Relaxed structures from a DFT study of these cases:
- interstitial Cl in Ir (Fm-3m)
- a neutral Ir vacancy in Ir (Fm-3m)
- Cl trapped at a vacancy in Ir (Fm-3m)
- Cl migration by the interstitial mechanism in Ir (Fm-3m)

They can include metastable forms, forms that only their symmetry keeps from distorting, and reference structures, such as a clean host or a free molecule. Many lattices were held, and may come from another functional. Learned potentials proposed many of the starting structures, and made any amorphous part.

A supercell (1 Cl and 108 Ir atoms), relaxed in r2SCAN:
109
Lattice="0 -11.5584 0 -11.5584 0 0 0 0 -11.5584" pbc="T T T"
Ir -5.781 -5.781 -11.557
Ir 0.001 0.001 -11.557
Ir -7.47 -9.869 -9.869
Ir -9.868 -7.471 -9.867
Ir -3.847 -9.634 -9.634
Ir -0.019 -9.633 -9.633
Ir -5.76 -7.705 -9.633
Ir -1.932 -7.704 -9.634
Ir -7.705 -5.76 -9.633
Ir -3.848 -5.773 -9.635
Ir -0.081 -5.698 -9.633
Ir -9.634 -3.847 -9.634
Ir -5.773 -3.848 -9.635
Ir -1.943 -3.837 -9.637
Ir -7.704 -1.932 -9.634
Ir -3.837 -1.943 -9.637
Ir -0.006 -1.931 -9.635
Ir -5.698 -0.082 -9.633
Ir -9.633 -0.019 -9.633
Ir -1.931 -0.006 -9.635
Cl -8.667 -8.669 -8.668
Ir -5.76 -9.633 -7.705
Ir -1.932 -9.634 -7.704
Ir -3.847 -7.704 -7.704
Ir -0.019 -7.705 -7.705
Ir -9.633 -5.76 -7.705
Ir -1.931 -5.773 -7.703
Ir -5.698 -5.698 -7.705
Ir -7.704 -3.847 -7.704
Ir -3.836 -3.837 -7.701
Ir -0.006 -3.849 -7.703
Ir -9.634 -1.932 -7.704
Ir -5.773 -1.931 -7.703
Ir -1.943 -1.943 -7.701
Ir -0.082 -0.082 -7.704
Ir -7.705 -0.019 -7.705
Ir -3.849 -0.006 -7.703
Ir -9.869 -9.868 -7.471
Ir -7.469 -7.469 -7.469
Ir -7.705 -9.633 -5.76
Ir -3.849 -9.635 -5.773
Ir -9.633 -7.705 -5.76
Ir -1.931 -7.703 -5.773
Ir -3.838 -5.771 -5.771
Ir 0.001 -5.781 -5.781
Ir -1.926 -3.853 -5.776
Ir -9.635 -3.848 -5.773
Ir -5.771 -3.838 -5.771
Ir -7.703 -1.931 -5.773
Ir -3.853 -1.926 -5.776
Ir -0.008 -1.942 -5.771
Ir -5.781 0.001 -5.78
Ir -1.942 -0.008 -5.771
Ir -0.081 -9.634 -5.698
Ir -5.698 -7.705 -5.698
Ir -7.705 -5.698 -5.697
Ir -9.634 -0.081 -5.698
Ir -1.926 -5.777 -3.853
Ir -0.003 -3.853 -3.853
Ir -5.777 -1.926 -3.853
Ir -3.853 -0.003 -3.853
Ir -9.634 -9.634 -3.847
Ir -5.773 -9.635 -3.848
Ir -1.943 -9.637 -3.836
Ir -7.704 -7.704 -3.847
Ir -3.836 -7.701 -3.836
Ir -0.006 -7.703 -3.848
Ir -9.635 -5.773 -3.848
Ir -5.771 -5.771 -3.837
Ir -7.701 -3.836 -3.836
Ir -3.849 -3.849 -3.848
Ir -9.637 -1.943 -3.836
Ir -1.931 -1.931 -3.848
Ir -7.703 -0.006 -3.848
Ir -0.008 -0.008 -3.838
Ir -7.704 -9.634 -1.932
Ir -3.837 -9.637 -1.943
Ir -0.006 -9.635 -1.931
Ir -9.634 -7.704 -1.932
Ir -5.773 -7.703 -1.931
Ir -1.943 -7.701 -1.943
Ir -7.703 -5.773 -1.931
Ir -3.853 -5.776 -1.926
Ir -0.008 -5.771 -1.941
Ir -5.776 -3.853 -1.926
Ir -9.637 -3.837 -1.943
Ir -1.931 -3.849 -1.931
Ir -7.701 -1.943 -1.943
Ir -3.849 -1.931 -1.931
Ir -0.003 -1.926 -1.926
Ir -9.635 -0.006 -1.931
Ir -5.771 -0.008 -1.942
Ir -1.926 -0.003 -1.926
Ir -5.698 -9.633 -0.081
Ir -0.081 -7.705 -0.081
Ir -9.634 -5.699 -0.081
Ir -7.705 -0.082 -0.082
Ir -9.633 -9.633 -0.019
Ir -1.931 -9.635 -0.006
Ir -7.705 -7.705 -0.019
Ir -3.849 -7.703 -0.006
Ir -1.942 -5.771 -0.008
Ir -3.853 -3.853 -0.003
Ir -7.703 -3.849 -0.006
Ir -0.008 -3.838 -0.008
Ir -9.635 -1.931 -0.006
Ir -5.771 -1.942 -0.008
Ir -1.926 -1.926 -0.003
Ir -3.838 -0.008 -0.008

A supercell (1 Cl and 107 Ir atoms), relaxed in r2SCAN:
108
Lattice="0 -11.5584 0 -11.5584 0 0 0 0 -11.5584" pbc="T T T"
Ir -5.768 -5.768 -11.556
Ir -3.854 -3.855 -11.556
Cl -11.219 -11.218 -11.218
Ir -7.693 -9.628 -9.628
Ir -3.855 -9.632 -9.631
Ir -0.052 -9.585 -9.585
Ir -9.627 -7.693 -9.627
Ir -5.784 -7.707 -9.634
Ir -1.937 -7.694 -9.63
Ir -7.707 -5.785 -9.634
Ir -3.853 -5.782 -9.628
Ir -0.003 -5.778 -9.635
Ir -9.631 -3.856 -9.631
Ir -5.781 -3.854 -9.628
Ir -1.929 -3.855 -9.632
Ir -0.021 -1.971 -9.608
Ir -7.693 -1.938 -9.63
Ir -3.854 -1.93 -9.631
Ir -9.584 -0.053 -9.585
Ir -5.777 -0.004 -9.635
Ir -1.97 -0.022 -9.608
Ir -9.627 -9.628 -7.693
Ir -5.784 -9.635 -7.707
Ir -1.937 -9.631 -7.693
Ir -7.702 -7.703 -7.702
Ir -3.858 -7.705 -7.705
Ir -0.002 -7.704 -7.704
Ir -9.634 -5.785 -7.707
Ir -5.779 -5.78 -7.704
Ir -1.928 -5.779 -7.699
Ir -11.557 -3.863 -7.697
Ir -7.704 -3.859 -7.704
Ir -3.856 -3.857 -7.707
Ir -9.63 -1.938 -7.693
Ir -5.778 -1.929 -7.7
Ir -1.933 -1.934 -7.696
Ir -7.704 -0.003 -7.704
Ir -3.862 0 -7.697
Ir -0.01 -0.011 -7.708
Ir -5.768 -11.557 -5.767
Ir -7.706 -9.635 -5.784
Ir -3.853 -9.629 -5.781
Ir -0.003 -9.636 -5.777
Ir -9.634 -7.707 -5.784
Ir -5.779 -7.705 -5.779
Ir -1.928 -7.701 -5.778
Ir -11.556 -5.768 -5.767
Ir -7.704 -5.78 -5.779
Ir -3.856 -5.78 -5.779
Ir -9.628 -3.854 -5.781
Ir -5.779 -3.857 -5.779
Ir -1.93 -3.858 -5.777
Ir -7.699 -1.929 -5.778
Ir -3.857 -1.931 -5.777
Ir -0.002 -1.929 -5.776
Ir -9.635 -0.004 -5.777
Ir -1.928 -0.003 -5.776
Ir -3.854 -11.557 -3.854
Ir -9.631 -9.632 -3.856
Ir -5.781 -9.629 -3.853
Ir -1.929 -9.632 -3.854
Ir -11.557 -7.698 -3.862
Ir -7.704 -7.705 -3.859
Ir -3.856 -7.708 -3.856
Ir -9.628 -5.782 -3.853
Ir -5.778 -5.779 -3.856
Ir -1.93 -5.777 -3.857
Ir -11.556 -3.855 -3.854
Ir -7.707 -3.857 -3.856
Ir -9.631 -1.929 -3.854
Ir -5.777 -1.931 -3.857
Ir -7.697 0 -3.862
Ir -3.85 -3.851 -3.85
Ir -1.926 -1.927 -3.849
Ir -0.005 -0.006 -3.833
Ir -0.021 -9.609 -1.97
Ir -9.608 -0.022 -1.97
Ir -7.693 -9.631 -1.937
Ir -3.854 -9.632 -1.929
Ir -9.63 -7.694 -1.937
Ir -5.778 -7.7 -1.928
Ir -1.933 -7.697 -1.933
Ir -7.699 -5.779 -1.928
Ir -3.857 -5.777 -1.93
Ir -0.002 -5.777 -1.929
Ir -9.631 -3.855 -1.929
Ir -5.777 -3.858 -1.931
Ir -1.927 -3.85 -1.927
Ir -7.696 -1.934 -1.933
Ir -3.849 -1.927 -1.927
Ir -0.004 -1.925 -1.924
Ir -5.776 -0.003 -1.929
Ir -1.924 -0.005 -1.924
Ir -9.584 -9.585 -0.052
Ir -5.777 -9.636 -0.003
Ir -1.97 -9.609 -0.021
Ir -7.704 -7.704 -0.002
Ir -3.862 -7.698 0.001
Ir -0.01 -7.709 -0.01
Ir -9.635 -5.778 -0.003
Ir -1.928 -5.777 -0.002
Ir -7.697 -3.863 0.001
Ir -0.005 -3.833 -0.005
Ir -9.608 -1.971 -0.021
Ir -5.776 -1.929 -0.002
Ir -1.924 -1.925 -0.004
Ir -7.708 -0.011 -0.01
Ir -3.832 -0.006 -0.005

A supercell (1 Cl and 107 Ir atoms), relaxed in r2SCAN:
108
Lattice="0 -11.5584 0 -11.5584 0 0 0 0 -11.5584" pbc="T T T"
Ir -7.696 -7.697 -11.556
Ir -3.862 -7.697 -11.556
Ir -5.779 -5.78 -11.555
Ir -7.696 -3.863 -11.556
Ir -3.862 -3.863 -11.556
Cl -11.551 -11.553 -11
Ir -7.699 -9.63 -9.632
Ir -3.859 -9.63 -9.632
Ir -0.001 -9.585 -9.601
Ir -9.63 -7.7 -9.632
Ir -5.779 -7.71 -9.63
Ir -1.929 -7.7 -9.633
Ir -7.709 -5.78 -9.63
Ir -3.85 -5.78 -9.63
Ir 0 -5.78 -9.638
Ir -9.63 -3.86 -9.632
Ir -5.779 -3.851 -9.63
Ir -1.929 -3.86 -9.633
Ir -0.001 -1.976 -9.602
Ir -7.699 -1.93 -9.632
Ir -3.859 -1.93 -9.633
Ir -9.584 -0.002 -9.601
Ir -5.779 -0.001 -9.638
Ir -1.975 -0.002 -9.602
Ir -9.622 -9.623 -7.686
Ir -5.779 -9.634 -7.704
Ir -1.937 -9.623 -7.686
Ir -7.701 -7.702 -7.705
Ir -3.857 -7.702 -7.705
Ir 0 -7.706 -7.707
Ir -9.633 -5.78 -7.704
Ir -5.779 -5.78 -7.703
Ir -1.926 -5.78 -7.704
Ir -7.701 -3.858 -7.705
Ir -3.857 -3.858 -7.705
Ir 0 -3.854 -7.707
Ir -9.622 -1.937 -7.686
Ir -5.779 -1.926 -7.704
Ir -1.936 -1.937 -7.686
Ir -7.705 -0.001 -7.707
Ir -3.854 -0.001 -7.707
Ir 0 -0.001 -7.685
Ir -7.703 -9.633 -5.779
Ir -3.856 -9.633 -5.779
Ir 0 -9.633 -5.774
Ir -9.632 -7.704 -5.779
Ir -5.779 -7.705 -5.779
Ir -1.926 -7.704 -5.779
Ir -7.704 -5.78 -5.779
Ir -3.854 -5.78 -5.779
Ir 0 -5.78 -5.766
Ir -9.632 -3.856 -5.779
Ir -5.779 -3.855 -5.779
Ir -1.926 -3.856 -5.779
Ir -7.703 -1.927 -5.779
Ir -3.856 -1.927 -5.779
Ir 0 -1.927 -5.774
Ir -9.633 -0.001 -5.774
Ir -5.779 -0.001 -5.766
Ir -1.926 -0.001 -5.774
Ir -9.631 -9.632 -3.851
Ir -5.779 -9.627 -3.856
Ir -1.927 -9.632 -3.851
Ir -7.707 -7.707 -3.855
Ir -3.852 -7.707 -3.855
Ir 0 -7.701 -3.857
Ir -9.627 -5.78 -3.856
Ir -5.779 -5.78 -3.857
Ir -1.932 -5.78 -3.856
Ir -7.707 -3.853 -3.855
Ir -3.852 -3.853 -3.855
Ir 0 -3.859 -3.857
Ir -9.631 -1.928 -3.851
Ir -5.779 -1.933 -3.856
Ir -1.927 -1.928 -3.851
Ir -7.7 -0.001 -3.857
Ir -3.858 -0.001 -3.857
Ir 0 -0.001 -3.829
Ir -7.703 -9.632 -1.931
Ir -3.855 -9.632 -1.931
Ir 0 -9.631 -1.938
Ir -9.631 -7.704 -1.931
Ir -5.779 -7.7 -1.931
Ir -1.928 -7.704 -1.931
Ir -7.699 -5.78 -1.932
Ir -3.859 -5.78 -1.931
Ir 0 -5.78 -1.928
Ir -9.631 -3.856 -1.931
Ir -5.779 -3.86 -1.932
Ir -1.928 -3.856 -1.931
Ir -7.703 -1.929 -1.931
Ir -3.856 -1.929 -1.931
Ir 0 -1.928 -1.937
Ir -9.63 -0.001 -1.938
Ir -5.779 -0.001 -1.928
Ir -1.928 -0.001 -1.936
Ir -9.599 -9.6 -0.033
Ir -5.779 -9.632 -0.005
Ir -1.959 -9.601 -0.033
Ir 0 -7.721 -0.016
Ir -9.631 -5.78 -0.005
Ir -1.928 -5.78 -0.005
Ir 0 -3.839 -0.016
Ir -9.6 -1.96 -0.032
Ir -1.958 -1.959 -0.032
Ir -5.779 -1.928 -0.005
Ir -7.72 -0.001 -0.016
Ir -3.838 -0.001 -0.016
